Relaxed structures: RbK5P2

In RbK5P2, every K atom was replaced by Na or Cs. Each began in the structure of RbK5P2, and the atoms and the lattice relaxed within its symmetry.

RbNa5P2 (P3m1), relaxed in PBEsol (our DFT code) (doubtful: two programs disagree under PBEsol):
{"group": "P3m1", "cell": {"a": 4.952, "c": 10.002}, "sites": [["Na", "1a", 0, 0, 0.3461], ["Na", "1b", "1/3", "2/3", 0.4862], ["Na", "1b", "1/3", "2/3", 0.7783], ["Na", "1c", "2/3", "1/3", 0.2168], ["Na", "1c", "2/3", "1/3", 0.6349], ["P", "1a", 0, 0, 0.6527], ["P", "1b", "1/3", "2/3", 0.2067], ["Rb", "1a", 0, 0, 0.008]]}

RbNa5P2 (P3m1), relaxed in HSE06 (VASP):
{"group": "P3m1", "cell": {"a": 4.953, "c": 10.16}, "sites": [["Na", "1a", 0, 0, 0.3453], ["Na", "1b", "1/3", "2/3", 0.486], ["Na", "1b", "1/3", "2/3", 0.7707], ["Na", "1c", "2/3", "1/3", 0.2196], ["Na", "1c", "2/3", "1/3", 0.6338], ["P", "1a", 0, 0, 0.6526], ["P", "1b", "1/3", "2/3", 0.2119], ["Rb", "1a", 0, 0, 0.0099]]}

RbNa5P2 (P3m1), relaxed in LDA (SIESTA):
{"group": "P3m1", "cell": {"a": 4.887, "c": 9.692}, "sites": [["Na", "1a", 0, 0, 0.3457], ["Na", "1b", "1/3", "2/3", 0.4874], ["Na", "1b", "1/3", "2/3", 0.7855], ["Na", "1c", "2/3", "1/3", 0.2146], ["Na", "1c", "2/3", "1/3", 0.6373], ["P", "1a", 0, 0, 0.6523], ["P", "1b", "1/3", "2/3", 0.2013], ["Rb", "1a", 0, 0, 0.0058]]}

RbCs5P2 (P3m1), relaxed in PBEsol (our DFT code):
{"group": "P3m1", "cell": {"a": 6.073, "c": 10.72}, "sites": [["Cs", "1a", 0, 0, 0.3327], ["Cs", "1b", "1/3", "2/3", 0.4971], ["Cs", "1b", "1/3", "2/3", 0.8371], ["Cs", "1c", "2/3", "1/3", 0.1672], ["Cs", "1c", "2/3", "1/3", 0.67], ["P", "1a", 0, 0, 0.6693], ["P", "1b", "1/3", "2/3", 0.1644], ["Rb", "1a", 0, 0, 0.992]]}

RbCs5P2 (P3m1), relaxed in HSE06 (VASP):
{"group": "P3m1", "cell": {"a": 6.237, "c": 10.901}, "sites": [["Cs", "1a", 0, 0, 0.3343], ["Cs", "1b", "1/3", "2/3", 0.4968], ["Cs", "1b", "1/3", "2/3", 0.839], ["Cs", "1c", "2/3", "1/3", 0.1621], ["Cs", "1c", "2/3", "1/3", 0.6705], ["P", "1a", 0, 0, 0.671], ["P", "1b", "1/3", "2/3", 0.1656], ["Rb", "1a", 0, 0, 0.9906]]}

RbCs5P2 (P3m1), relaxed in LDA (SIESTA):
{"group": "P3m1", "cell": {"a": 5.922, "c": 10.472}, "sites": [["Cs", "1a", 0, 0, 0.3313], ["Cs", "1b", "1/3", "2/3", 0.4963], ["Cs", "1b", "1/3", "2/3", 0.8354], ["Cs", "1c", "2/3", "1/3", 0.1742], ["Cs", "1c", "2/3", "1/3", 0.671], ["P", "1a", 0, 0, 0.6668], ["P", "1b", "1/3", "2/3", 0.1621], ["Rb", "1a", 0, 0, 0.9928]]}
